Relaxed structures from a DFT study of Ir on In's site in In2O3 (Ia-3)

They can include metastable forms and reference structures, such as a clean host or a free molecule. Learned potentials proposed many of the starting structures, and made any amorphous part.

A periodic cell (In63IrO96, charge +2, net moment 2 μB), relaxed in HSE06:
160
Lattice="-10.1395 0 10.1395 -10.1395 0 -10.1395 0 -10.1395 -10.1395" pbc="T T T"
O -9.052 -9.007 -16.771
O -11.929 -8.82 -16.483
In -10.109 -7.579 -15.544
In -7.613 -9.801 -15.198
O -13.619 -8.957 -14.103
O -11.253 -6.64 -14.063
O -9.03 -8.577 -14.02
O -6.265 -9.022 -13.641
In -12.669 -7.614 -12.672
In -7.605 -7.604 -12.674
In -10.475 -5.06 -12.67
O -11.328 -9.022 -11.703
O -8.946 -6.187 -11.707
O -14.091 -8.578 -11.341
O -3.957 -8.569 -11.285
O -6.181 -6.632 -11.329
O -11.702 -6.263 -11.28
O -11.257 -3.503 -11.333
O -8.559 -8.943 -11.247
In -10.129 -7.606 -10.479
In -2.544 -9.795 -10.153
In -12.672 -9.798 -10.134
In -7.598 -5.408 -10.15
In -12.677 -4.729 -10.146
In -15.209 -7.607 -9.798
In -5.101 -7.63 -9.805
In -10.125 -2.546 -9.809
O -16.783 -8.953 -9.018
O -6.59 -8.957 -9.007
O -13.643 -6.264 -9.029
O -8.562 -3.882 -9.021
O -14.088 -3.502 -8.952
O -11.695 -1.159 -9.031
O -11.248 -8.57 -8.944
O -1.243 -8.471 -8.883
O -8.974 -6.637 -8.947
O -3.281 -6.39 -8.866
O -14.019 -9.025 -8.571
O -16.414 -6.189 -8.577
O -6.158 -6.202 -8.578
O -11.326 -3.932 -8.573
O -8.937 -1.112 -8.584
O -3.788 -8.921 -8.459
In -10.482 -10.136 -7.598
In -17.754 -7.607 -7.619
In -12.675 -7.605 -7.604
In -7.596 -7.602 -7.589
Ir -2.536 -7.605 -7.604
In -14.868 -5.073 -7.611
In -9.794 -5.066 -7.602
In -4.73 -5.049 -7.562
In -12.679 -2.534 -7.614
In -7.605 -2.535 -7.604
In -10.481 -0.02 -7.647
O -1.283 -6.288 -6.749
O -14.021 -1.115 -6.651
O -8.936 -9.02 -6.632
O -11.331 -6.184 -6.637
O -16.411 -3.961 -6.639
O -6.274 -3.958 -6.624
O -16.376 -8.572 -6.261
O -6.173 -8.559 -6.258
O -3.829 -6.738 -6.326
O -14.102 -6.639 -6.265
O -9.043 -3.484 -6.268
O -11.271 -1.472 -6.259
O -11.707 -8.945 -6.18
O -18.76 -6.252 -6.202
O -8.568 -6.256 -6.191
O -13.64 -3.867 -6.192
O -3.516 -3.911 -6.178
O -6.649 -1.187 -6.188
In -10.141 -7.602 -5.41
In -15.222 -2.551 -5.415
In -5.086 -2.523 -5.4
In -7.614 -9.798 -5.058
In -12.678 -5.411 -5.074
In -2.528 -5.414 -5.056
In -17.753 -4.722 -5.072
In -7.618 -4.723 -5.059
In -12.725 -0.371 -5.063
In -15.221 -7.603 -4.73
In -5.063 -7.635 -4.716
In -10.145 -2.517 -4.729
O -16.791 -6.266 -3.962
O -6.624 -6.272 -3.968
O -11.709 -3.862 -3.964
O -1.56 -3.882 -3.959
O -13.648 -8.946 -3.929
O -9.028 -8.57 -3.867
O -11.259 -6.631 -3.868
O -16.329 -3.51 -3.876
O -6.191 -3.504 -3.875
O -14.112 -1.576 -3.873
O -3.953 -1.567 -3.876
O -8.582 -1.19 -3.95
O -3.879 -6.203 -3.55
O -6.257 -9.032 -3.5
O -14.022 -6.187 -3.505
O -19.086 -3.953 -3.507
O -8.948 -3.945 -3.509
O -11.348 -1.1 -3.515
In -9.797 -10.136 -2.525
In -12.682 -7.595 -2.537
In -7.605 -7.604 -2.535
In -15.552 -5.066 -2.545
In -10.481 -5.059 -2.55
In -5.413 -5.073 -2.545
In -17.743 -2.534 -2.538
In -12.675 -2.535 -2.535
In -7.607 -2.535 -2.531
In -2.536 -2.535 -2.535
In -14.869 -0.011 -2.519
In -9.798 -0.004 -2.525
In -4.736 -0.009 -2.539
O -8.954 -6.177 -1.569
O -14.002 -3.969 -1.554
O -3.873 -3.962 -1.58
O -16.402 -1.124 -1.56
O -6.264 -1.117 -1.562
O -11.332 -9.006 -1.519
O -6.183 -6.639 -1.202
O -11.238 -3.494 -1.196
O -19.16 -1.566 -1.195
O -9.021 -1.56 -1.193
O -8.586 -8.937 -1.101
O -11.731 -6.252 -1.105
O -16.768 -3.88 -1.119
O -6.632 -3.876 -1.12
O -13.642 -1.207 -1.105
O -3.511 -1.188 -1.11
In -10.148 -7.574 -0.353
In -15.206 -2.553 -0.34
In -5.075 -2.542 -0.345
In -7.597 -5.411 -0.011
In -12.626 -4.699 -0.006
In -17.732 -0.347 -0.011
In -7.597 -0.348 0.002
In -10.129 -2.518 0.346
O -8.573 -3.877 1.106
O -11.71 -1.202 1.123
O -9.038 -6.65 1.189
O -14.08 -3.598 1.19
O -16.307 -1.585 1.199
O -6.172 -1.555 1.204
O -11.33 -3.954 1.582
O -8.939 -1.109 1.57
In -9.79 -5.07 2.501
In -12.672 -2.536 2.545
In -7.605 -2.535 2.535
In -15.556 -0.003 2.533
In -5.421 0 2.569
O -14.024 -1.138 3.504
O -9.039 -3.515 3.866
O -11.262 -1.568 3.883
O -6.638 -1.192 3.965
In -12.674 -0.341 5.077
In -10.136 -2.527 5.415
O -8.579 -1.194 6.19
O -11.338 -1.108 6.65

A periodic cell (In63IrO96, charge +1, net moment 1 μB), relaxed in HSE06:
160
Lattice="-10.1395 0 10.1395 -10.1395 0 -10.1395 0 -10.1395 -10.1395" pbc="T T T"
O -8.996 -9.026 -16.781
O -11.821 -8.842 -16.424
In -10.142 -7.603 -15.559
In -7.613 -9.8 -15.206
O -13.626 -8.949 -14.094
O -9.032 -8.577 -14.023
O -11.245 -6.631 -14.024
O -6.268 -9.024 -13.645
In -12.668 -7.603 -12.671
In -7.605 -7.605 -12.674
In -10.475 -5.062 -12.669
O -11.33 -9.021 -11.702
O -8.942 -6.185 -11.703
O -8.565 -8.944 -11.251
O -14.09 -8.573 -11.337
O -3.966 -8.579 -11.324
O -6.178 -6.632 -11.325
O -11.703 -6.261 -11.261
O -11.256 -3.499 -11.331
In -10.133 -7.605 -10.48
In -12.672 -9.797 -10.136
In -2.564 -9.787 -10.14
In -7.598 -5.409 -10.142
In -12.676 -4.725 -10.141
In -15.209 -7.606 -9.797
In -5.069 -7.606 -9.79
In -10.132 -2.533 -9.801
O -16.777 -8.95 -9.021
O -6.607 -8.947 -9.015
O -13.645 -6.263 -9.025
O -8.569 -3.876 -9.022
O -11.698 -1.156 -9.025
O -11.251 -8.573 -8.944
O -1.255 -8.469 -8.888
O -9 -6.634 -8.945
O -3.39 -6.368 -8.925
O -14.09 -3.5 -8.949
O -14.016 -9.027 -8.571
O -16.412 -6.188 -8.575
O -6.215 -6.183 -8.567
O -11.33 -3.933 -8.571
O -8.946 -1.107 -8.579
O -3.826 -8.934 -8.508
In -5.407 -10.125 -7.589
In -17.75 -7.609 -7.61
In -12.675 -7.604 -7.604
In -7.6 -7.6 -7.598
Ir -2.535 -7.604 -7.605
In -14.868 -5.07 -7.608
In -9.796 -5.065 -7.604
In -4.716 -5.07 -7.585
In -12.677 -2.529 -7.61
In -7.605 -2.535 -7.604
In -10.495 0 -7.623
O -1.245 -6.275 -6.702
O -8.939 -9.021 -6.633
O -11.334 -6.183 -6.637
O -16.408 -3.956 -6.638
O -6.264 -3.963 -6.629
O -14.017 -1.11 -6.648
O -16.35 -8.575 -6.264
O -6.175 -8.556 -6.26
O -3.816 -6.741 -6.32
O -14.1 -6.636 -6.265
O -9.035 -3.491 -6.266
O -11.263 -1.506 -6.261
O -11.705 -8.946 -6.184
O -18.744 -6.262 -6.193
O -8.574 -6.259 -6.187
O -13.641 -3.868 -6.19
O -3.512 -3.914 -6.184
O -6.642 -1.193 -6.186
In -10.141 -7.603 -5.412
In -15.215 -2.539 -5.415
In -5.078 -2.537 -5.408
In -7.608 -9.795 -5.063
In -12.679 -5.412 -5.072
In -2.507 -5.423 -5.068
In -17.752 -4.726 -5.072
In -7.613 -4.725 -5.064
In -12.701 -0.338 -5.081
In -15.217 -7.604 -4.729
In -5.055 -7.628 -4.726
In -10.145 -2.522 -4.727
O -16.785 -6.265 -3.957
O -6.626 -6.272 -3.968
O -11.708 -3.867 -3.96
O -1.56 -3.875 -3.96
O -8.579 -1.194 -3.952
O -13.647 -8.949 -3.948
O -9.027 -8.571 -3.868
O -11.26 -6.636 -3.871
O -16.325 -3.507 -3.877
O -6.19 -3.505 -3.874
O -14.1 -1.566 -3.879
O -3.954 -1.571 -3.877
O -6.258 -9.029 -3.502
O -14.02 -6.188 -3.506
O -3.879 -6.194 -3.55
O -19.083 -3.952 -3.503
O -8.949 -3.951 -3.507
O -11.344 -1.1 -3.515
In -9.798 -10.136 -2.524
In -12.682 -7.606 -2.537
In -7.605 -7.605 -2.535
In -15.553 -5.069 -2.539
In -10.486 -5.063 -2.542
In -5.413 -5.074 -2.545
In -17.741 -2.533 -2.537
In -12.675 -2.535 -2.535
In -7.609 -2.537 -2.532
In -2.536 -2.535 -2.535
In -14.864 -0.006 -2.527
In -9.798 -0.001 -2.53
In -4.735 -0.007 -2.54
O -8.953 -6.18 -1.567
O -14.006 -3.969 -1.554
O -3.874 -3.964 -1.576
O -16.401 -1.119 -1.562
O -6.267 -1.118 -1.566
O -11.332 -9.015 -1.519
O -6.183 -6.638 -1.201
O -11.25 -3.504 -1.191
O -19.16 -1.564 -1.195
O -9.025 -1.563 -1.192
O -8.585 -8.937 -1.101
O -11.724 -6.26 -1.114
O -16.772 -3.876 -1.117
O -6.635 -3.878 -1.118
O -13.642 -1.202 -1.109
O -3.511 -1.195 -1.11
In -10.155 -7.581 -0.343
In -15.206 -2.548 -0.342
In -5.075 -2.541 -0.345
In -7.603 -5.414 -0.006
In -12.649 -4.732 0.012
In -17.737 -0.345 -0.005
In -7.598 -0.344 0.003
In -10.135 -2.531 0.345
O -8.577 -3.883 1.114
O -11.709 -1.201 1.121
O -9.036 -6.653 1.19
O -14.087 -3.564 1.192
O -16.315 -1.579 1.197
O -6.175 -1.556 1.2
O -11.334 -3.959 1.579
O -8.942 -1.114 1.568
In -9.804 -5.084 2.519
In -12.673 -2.541 2.54
In -7.605 -2.535 2.535
In -15.554 -0.004 2.534
In -10.482 0 2.539
O -14.02 -1.137 3.502
O -9.036 -3.513 3.87
O -11.26 -1.569 3.88
O -6.634 -1.186 3.956
In -12.674 -0.345 5.072
In -10.135 -2.529 5.416
O -8.576 -1.191 6.188
O -11.336 -1.106 6.646

A periodic cell (In63IrO96), relaxed in HSE06:
160
Lattice="-10.1395 0 10.1395 -10.1395 0 -10.1395 0 -10.1395 -10.1395" pbc="T T T"
In -10.5 -10.124 -17.762
O -8.948 -9.033 -16.775
O -11.749 -8.901 -16.406
In -10.156 -7.622 -15.568
In -7.608 -9.798 -15.208
O -13.631 -8.944 -14.096
O -9.031 -8.577 -14.017
O -11.246 -6.635 -14.017
O -6.266 -9.024 -13.643
In -12.671 -7.601 -12.676
In -7.606 -7.605 -12.674
In -10.481 -5.068 -12.677
O -11.332 -9.023 -11.704
O -8.945 -6.185 -11.705
O -8.569 -8.945 -11.251
O -14.092 -8.572 -11.337
O -3.965 -8.574 -11.332
O -6.18 -6.632 -11.331
O -11.706 -6.263 -11.257
O -11.256 -3.504 -11.335
In -10.139 -7.605 -10.483
In -12.674 -9.796 -10.14
In -2.554 -9.78 -10.124
In -7.603 -5.411 -10.141
In -12.675 -4.726 -10.141
In -15.211 -7.606 -9.797
In -5.055 -7.587 -9.78
In -10.139 -2.532 -9.798
O -16.775 -8.947 -9.023
O -6.613 -8.945 -9.022
O -13.645 -6.265 -9.025
O -8.574 -3.874 -9.024
O -11.706 -1.192 -9.033
O -11.254 -8.574 -8.944
O -1.198 -8.531 -8.9
O -9.023 -6.636 -8.946
O -3.462 -6.308 -8.942
O -14.094 -3.505 -8.947
O -14.015 -9.025 -8.574
O -16.408 -6.188 -8.572
O -6.263 -6.176 -8.574
O -11.334 -3.953 -8.574
O -8.949 -1.109 -8.577
O -3.832 -8.942 -8.531
In -5.392 -10.114 -7.599
In -17.747 -7.609 -7.601
In -12.675 -7.604 -7.604
In -7.604 -7.601 -7.608
Ir -2.536 -7.604 -7.605
In -14.867 -5.069 -7.606
In -9.796 -5.068 -7.604
In -4.711 -5.085 -7.587
In -12.672 -2.533 -7.608
In -7.606 -2.535 -7.604
O -1.24 -6.267 -6.678
O -8.943 -9.022 -6.637
O -11.335 -6.184 -6.635
O -16.407 -3.954 -6.637
O -6.262 -3.96 -6.632
O -14.014 -1.113 -6.648
O -16.327 -8.573 -6.263
O -6.183 -8.56 -6.265
O -3.873 -6.678 -6.309
O -14.096 -6.635 -6.265
O -9.029 -3.499 -6.264
O -11.257 -1.542 -6.264
O -11.706 -8.944 -6.184
O -18.738 -6.264 -6.187
O -8.576 -6.262 -6.186
O -13.642 -3.872 -6.187
O -3.505 -3.877 -6.175
O -6.637 -1.196 -6.185
In -10.14 -7.603 -5.412
In -15.211 -2.531 -5.416
In -5.072 -2.537 -5.411
In -7.602 -9.793 -5.069
In -12.677 -5.413 -5.069
In -2.518 -5.429 -5.085
In -17.752 -4.727 -5.074
In -7.607 -4.726 -5.068
In -12.681 -0.321 -5.095
In -15.212 -7.604 -4.726
In -5.045 -7.61 -4.749
In -10.145 -2.527 -4.727
O -13.644 -8.946 -3.952
O -16.781 -6.264 -3.958
O -6.628 -6.269 -3.965
O -11.708 -3.873 -3.954
O -1.563 -3.878 -3.96
O -8.574 -1.197 -3.952
O -9.025 -8.572 -3.873
O -11.258 -6.637 -3.872
O -16.325 -3.504 -3.879
O -6.188 -3.504 -3.873
O -14.092 -1.56 -3.883
O -3.955 -1.566 -3.874
O -6.257 -9.021 -3.509
O -14.018 -6.186 -3.505
O -3.876 -6.187 -3.527
O -19.083 -3.952 -3.503
O -8.95 -3.955 -3.504
O -11.34 -1.105 -3.512
In -9.798 -10.135 -2.527
In -12.679 -7.608 -2.533
In -7.605 -7.605 -2.535
In -15.554 -5.068 -2.536
In -10.487 -5.069 -2.531
In -5.413 -5.074 -2.542
In -17.742 -2.531 -2.538
In -12.675 -2.535 -2.535
In -7.609 -2.538 -2.531
In -2.536 -2.535 -2.535
In -14.863 -0.001 -2.538
In -9.797 -0.001 -2.533
In -4.73 -0.001 -2.532
O -8.954 -6.188 -1.56
O -14.011 -3.965 -1.557
O -3.876 -3.958 -1.571
O -16.401 -1.114 -1.566
O -6.267 -1.118 -1.566
O -11.335 -9.022 -1.542
O -6.186 -6.637 -1.197
O -11.258 -3.509 -1.186
O -19.162 -1.566 -1.197
O -9.026 -1.566 -1.19
O -8.583 -8.94 -1.104
O -11.719 -6.265 -1.113
O -16.776 -3.873 -1.118
O -6.636 -3.879 -1.114
O -13.643 -1.197 -1.115
O -3.508 -1.191 -1.109
In -10.166 -7.599 -0.321
In -15.206 -2.542 -0.342
In -5.072 -2.537 -0.344
In -7.609 -5.416 -0.001
In -12.669 -4.749 0.026
In -17.743 -0.344 -0.001
In -7.598 -0.343 0.004
In -10.139 -2.538 0.347
O -8.58 -3.884 1.118
O -11.708 -1.198 1.118
O -9.028 -6.649 1.196
O -14.093 -3.528 1.195
O -16.322 -1.571 1.194
O -6.175 -1.557 1.199
O -11.336 -3.957 1.579
O -8.944 -1.116 1.567
In -9.819 -5.095 2.529
In -12.679 -2.537 2.539
In -7.606 -2.535 2.535
In -15.554 -0.001 2.535
In -10.483 0 2.537
O -14.017 -1.117 3.504
O -9.036 -3.512 3.871
O -11.257 -1.564 3.878
O -6.631 -1.186 3.952
In -12.675 -0.344 5.071
In -10.139 -2.533 5.414
O -8.575 -1.191 6.185
O -11.335 -1.111 6.641

A periodic cell (In63IrO96, charge +2, net moment 2 μB), relaxed in DD-r2SCAN (23.2% exact exchange):
160
Lattice="-10.079 0 10.079 -10.079 0 -10.079 0 -10.079 -10.079" pbc="T T T"
O -8.992 -8.956 -16.669
O -11.848 -8.768 -16.378
In -10.052 -7.538 -15.448
In -7.568 -9.744 -15.108
O -13.537 -8.899 -14.022
O -11.185 -6.599 -13.976
O -8.981 -8.526 -13.932
O -6.231 -8.972 -13.559
In -12.594 -7.566 -12.595
In -7.56 -7.559 -12.598
In -10.411 -5.03 -12.594
O -11.263 -8.97 -11.633
O -8.889 -6.147 -11.637
O -14.01 -8.526 -11.275
O -6.139 -6.593 -11.264
O -11.187 -3.481 -11.268
O -8.508 -8.887 -11.176
O -3.935 -8.52 -11.22
O -11.632 -6.227 -11.208
In -10.07 -7.56 -10.415
In -12.597 -9.74 -10.074
In -2.529 -9.742 -10.094
In -7.552 -5.375 -10.088
In -12.6 -4.701 -10.084
In -10.064 -2.531 -9.751
In -15.119 -7.562 -9.739
In -5.068 -7.581 -9.748
O -16.683 -8.897 -8.966
O -6.55 -8.901 -8.957
O -13.562 -6.229 -8.977
O -8.511 -3.857 -8.97
O -11.625 -1.154 -8.978
O -11.179 -8.519 -8.888
O -8.925 -6.598 -8.892
O -14.006 -3.481 -8.895
O -1.231 -8.422 -8.83
O -3.272 -6.35 -8.818
O -13.933 -8.975 -8.519
O -6.129 -6.163 -8.527
O -16.319 -6.15 -8.524
O -11.261 -3.911 -8.522
O -8.881 -1.102 -8.533
O -3.765 -8.873 -8.41
In -10.419 -10.077 -7.552
In -17.648 -7.561 -7.571
In -12.6 -7.559 -7.559
Ir -2.521 -7.559 -7.559
In -14.78 -5.042 -7.565
In -9.737 -5.037 -7.558
In -12.601 -2.519 -7.567
In -7.56 -2.52 -7.559
In -10.416 -0.02 -7.6
In -7.551 -7.558 -7.546
In -4.704 -5.02 -7.517
O -1.277 -6.245 -6.707
O -8.88 -8.969 -6.593
O -11.266 -6.144 -6.598
O -16.315 -3.94 -6.6
O -6.239 -3.938 -6.584
O -13.933 -1.104 -6.612
O -3.811 -6.697 -6.287
O -16.274 -8.521 -6.225
O -6.132 -8.507 -6.224
O -14.021 -6.6 -6.229
O -18.649 -6.218 -6.16
O -8.516 -6.222 -6.151
O -13.558 -3.842 -6.152
O -8.992 -3.464 -6.233
O -11.199 -1.466 -6.223
O -11.638 -8.89 -6.14
O -3.496 -3.886 -6.139
O -6.61 -1.183 -6.147
In -10.08 -7.557 -5.378
In -15.13 -2.535 -5.382
In -5.056 -2.509 -5.366
In -7.567 -9.74 -5.028
In -12.603 -5.379 -5.044
In -2.513 -5.377 -5.023
In -17.647 -4.695 -5.041
In -7.575 -4.696 -5.028
In -12.645 -0.366 -5.033
In -15.13 -7.559 -4.702
In -5.034 -7.588 -4.687
In -10.085 -2.503 -4.701
O -13.568 -8.892 -3.909
O -16.692 -6.232 -3.941
O -6.586 -6.237 -3.947
O -1.551 -3.855 -3.938
O -11.64 -3.838 -3.943
O -16.228 -3.488 -3.851
O -8.531 -1.185 -3.928
O -8.977 -8.519 -3.842
O -11.189 -6.593 -3.842
O -6.152 -3.483 -3.849
O -14.029 -1.565 -3.848
O -3.933 -1.559 -3.849
O -6.222 -8.981 -3.479
O -3.855 -6.161 -3.528
O -13.936 -6.149 -3.484
O -18.97 -3.932 -3.486
O -8.894 -3.925 -3.486
O -11.282 -1.09 -3.493
In -9.739 -10.076 -2.51
In -12.605 -7.553 -2.522
In -7.56 -7.559 -2.519
In -15.459 -5.036 -2.53
In -10.42 -5.03 -2.533
In -5.381 -5.043 -2.528
In -17.636 -2.519 -2.523
In -12.6 -2.52 -2.519
In -7.563 -2.52 -2.516
In -2.521 -2.52 -2.519
In -14.78 -0.01 -2.505
In -9.74 -0.004 -2.508
In -4.709 -0.01 -2.523
O -8.899 -6.138 -1.559
O -3.848 -3.942 -1.57
O -16.305 -1.115 -1.552
O -6.23 -1.108 -1.552
O -11.266 -8.958 -1.51
O -13.917 -3.95 -1.545
O -6.144 -6.6 -1.196
O -11.17 -3.475 -1.19
O -19.047 -1.556 -1.189
O -8.971 -1.552 -1.187
O -8.534 -8.882 -1.091
O -11.663 -6.22 -1.095
O -16.668 -3.854 -1.11
O -6.594 -3.852 -1.11
O -13.559 -1.202 -1.095
O -3.491 -1.185 -1.1
In -10.087 -7.531 -0.351
In -15.115 -2.537 -0.338
In -5.045 -2.529 -0.341
In -7.553 -5.379 -0.01
In -12.554 -4.674 -0.005
In -17.625 -0.344 -0.01
In -7.553 -0.345 0.003
In -10.07 -2.505 0.344
O -8.522 -3.853 1.097
O -11.641 -1.198 1.114
O -8.989 -6.612 1.186
O -14.001 -3.574 1.185
O -16.207 -1.576 1.195
O -6.132 -1.547 1.199
O -11.266 -3.936 1.574
O -8.884 -1.1 1.562
In -9.733 -5.039 2.489
In -12.598 -2.521 2.529
In -7.56 -2.52 2.52
In -15.462 -0.003 2.52
In -5.388 -0.001 2.552
O -13.939 -1.128 3.484
O -8.989 -3.493 3.841
O -11.193 -1.559 3.857
O -6.598 -1.187 3.943
In -12.599 -0.339 5.046
In -10.075 -2.511 5.382
O -8.526 -1.188 6.15
O -11.272 -1.098 6.611

A periodic cell (In63IrO96, charge +1, net moment 1 μB), relaxed in DD-r2SCAN (23.2% exact exchange):
160
Lattice="-10.079 0 10.079 -10.079 0 -10.079 0 -10.079 -10.079" pbc="T T T"
In -10.43 -10.078 -17.657
O -8.938 -8.974 -16.679
O -11.745 -8.792 -16.319
In -10.081 -7.558 -15.462
In -7.567 -9.743 -15.115
O -13.544 -8.892 -14.013
O -8.982 -8.526 -13.935
O -11.176 -6.591 -13.937
O -6.233 -8.973 -13.563
In -12.593 -7.557 -12.595
In -7.56 -7.559 -12.598
In -10.412 -5.032 -12.592
O -11.265 -8.97 -11.633
O -8.887 -6.146 -11.633
O -14.009 -8.521 -11.271
O -3.944 -8.528 -11.259
O -6.138 -6.593 -11.261
O -11.186 -3.478 -11.266
O -8.514 -8.889 -11.181
O -11.634 -6.225 -11.19
In -10.073 -7.559 -10.416
In -12.596 -9.739 -10.076
In -2.549 -9.732 -10.081
In -7.553 -5.376 -10.081
In -12.6 -4.697 -10.079
In -15.119 -7.561 -9.738
In -5.04 -7.56 -9.734
In -10.072 -2.518 -9.743
O -16.677 -8.894 -8.969
O -6.569 -8.892 -8.965
O -13.563 -6.228 -8.974
O -8.518 -3.851 -8.971
O -11.629 -1.152 -8.973
O -11.181 -8.522 -8.888
O -8.95 -6.595 -8.89
O -3.375 -6.326 -8.877
O -14.009 -3.479 -8.893
O -1.24 -8.423 -8.835
O -13.93 -8.976 -8.519
O -3.804 -8.888 -8.461
O -16.316 -6.148 -8.523
O -6.182 -6.145 -8.518
O -11.265 -3.913 -8.52
O -8.89 -1.097 -8.527
In -17.644 -7.563 -7.563
In -12.6 -7.559 -7.559
In -7.555 -7.556 -7.554
Ir -2.521 -7.559 -7.559
In -14.78 -5.039 -7.562
In -9.739 -5.036 -7.559
In -12.6 -2.514 -7.563
In -7.56 -2.52 -7.559
In -5.374 -10.066 -7.545
In -4.69 -5.041 -7.539
O -1.237 -6.23 -6.656
O -8.883 -8.971 -6.594
O -11.269 -6.143 -6.598
O -16.312 -3.935 -6.598
O -6.23 -3.943 -6.59
O -13.929 -1.1 -6.608
O -3.801 -6.696 -6.282
O -16.249 -8.524 -6.227
O -6.135 -8.504 -6.226
O -14.018 -6.597 -6.23
O -18.63 -6.227 -6.152
O -8.984 -3.471 -6.231
O -11.191 -1.499 -6.225
O -11.636 -8.891 -6.143
O -8.522 -6.225 -6.148
O -3.491 -3.888 -6.144
O -13.559 -3.843 -6.15
O -6.603 -1.189 -6.146
In -10.08 -7.558 -5.379
In -15.124 -2.523 -5.382
In -5.048 -2.522 -5.374
In -7.562 -9.737 -5.034
In -12.603 -5.38 -5.042
In -2.492 -5.387 -5.036
In -17.645 -4.698 -5.041
In -7.568 -4.698 -5.034
In -12.623 -0.335 -5.05
In -15.126 -7.56 -4.701
In -5.026 -7.58 -4.698
In -10.084 -2.508 -4.7
O -13.566 -8.894 -3.927
O -16.685 -6.23 -3.936
O -6.587 -6.237 -3.947
O -11.639 -3.843 -3.939
O -1.551 -3.849 -3.938
O -16.225 -3.485 -3.852
O -14.018 -1.556 -3.853
O -3.934 -1.562 -3.852
O -8.527 -1.189 -3.93
O -8.976 -8.52 -3.843
O -11.19 -6.598 -3.846
O -6.151 -3.485 -3.849
O -6.223 -8.977 -3.482
O -3.853 -6.153 -3.527
O -13.934 -6.149 -3.484
O -18.967 -3.93 -3.482
O -8.895 -3.931 -3.485
O -11.279 -1.091 -3.493
In -9.74 -10.075 -2.509
In -12.606 -7.562 -2.522
In -7.56 -7.559 -2.519
In -15.459 -5.038 -2.524
In -10.424 -5.034 -2.526
In -5.38 -5.044 -2.529
In -17.635 -2.518 -2.522
In -12.6 -2.52 -2.519
In -7.565 -2.522 -2.517
In -2.521 -2.52 -2.519
In -14.776 -0.006 -2.512
In -9.74 -0.002 -2.514
In -4.708 -0.008 -2.525
O -8.898 -6.142 -1.557
O -3.849 -3.943 -1.566
O -16.304 -1.109 -1.553
O -6.232 -1.109 -1.556
O -11.267 -8.966 -1.511
O -13.92 -3.949 -1.545
O -6.144 -6.599 -1.195
O -11.181 -3.484 -1.185
O -19.048 -1.555 -1.189
O -8.975 -1.555 -1.186
O -8.533 -8.882 -1.091
O -11.655 -6.227 -1.104
O -16.672 -3.851 -1.108
O -6.596 -3.854 -1.108
O -13.56 -1.197 -1.099
O -3.49 -1.191 -1.1
In -10.094 -7.538 -0.34
In -15.115 -2.532 -0.339
In -5.046 -2.527 -0.342
In -7.558 -5.382 -0.005
In -12.576 -4.705 0.012
In -17.631 -0.342 -0.004
In -7.554 -0.341 0.003
In -10.075 -2.517 0.344
O -8.526 -3.858 1.105
O -11.64 -1.197 1.112
O -8.985 -6.615 1.188
O -14.008 -3.541 1.187
O -16.215 -1.569 1.192
O -6.135 -1.548 1.195
O -11.27 -3.94 1.57
O -8.887 -1.105 1.56
In -9.746 -5.053 2.507
In -12.599 -2.526 2.525
In -7.56 -2.52 2.52
In -15.46 -0.004 2.52
In -10.419 -0.001 2.524
O -13.935 -1.127 3.482
O -8.985 -3.492 3.846
O -11.191 -1.561 3.855
O -6.594 -1.182 3.935
In -12.599 -0.343 5.041
In -10.074 -2.513 5.383
O -8.524 -1.186 6.149
O -11.271 -1.097 6.607
